Relaxed point defects in PrCu4Ga8 (I4/mmm)

Each is one defect in a periodic cell, named by the atoms that it adds and removes. Nearby atoms may have rearranged, and its site needn't be the most stable one. Unless it was free, the lattice is the bulk crystal's, which may come from another functional.

One interstitial H atom (Cu12Ga24HPr3), relaxed in r2SCAN with the lattice free:
40
Lattice="-8.749 -0.0232 0 -4.363 4.4254 7.946 -17.4521 17.7017 15.892" pbc="T T T"
Ga -8.677 1.824 2.634
Ga -8.723 3.067 5.234
Ga -11.131 4.414 5.321
Ga -6.281 4.408 5.251
Ga -8.712 5.773 5.297
Cu -15.293 6.619 6.565
Cu -10.929 6.645 6.64
Pr -13.109 4.407 7.906
Ga -10.039 4.406 7.921
Ga -7.412 4.391 7.896
Ga -8.697 6.909 7.934
Ga -13.086 7.492 7.98
Ga -10.644 8.833 7.962
Cu -6.494 6.526 9.178
Cu -10.862 6.592 9.257
H -15.328 7.596 10.58
Pr -17.354 8.774 10.58
Ga -11.713 8.791 10.58
Ga -14.264 9.088 10.58
Ga -13.041 11.495 10.58
Cu -10.878 11.028 11.888
Cu -15.239 11.052 11.937
Ga -17.45 10.76 13.233
Ga -18.765 13.257 13.238
Ga -16.138 13.242 13.263
Pr -21.835 13.258 13.254
Cu -19.655 15.496 14.519
Cu -24.019 15.47 14.594
Ga -19.857 13.265 15.839
Ga -17.438 14.623 15.862
Ga -21.813 15.185 15.872
Cu -19.602 15.477 17.168
Cu -15.241 15.454 17.217
Ga -21.8 16.287 18.526
Ga -24.208 17.659 18.526
Ga -19.413 17.67 18.526
Ga -21.821 18.974 18.526
Cu -23.951 19.868 19.848
Cu -19.583 19.802 19.927
Ga -21.786 20.185 21.171
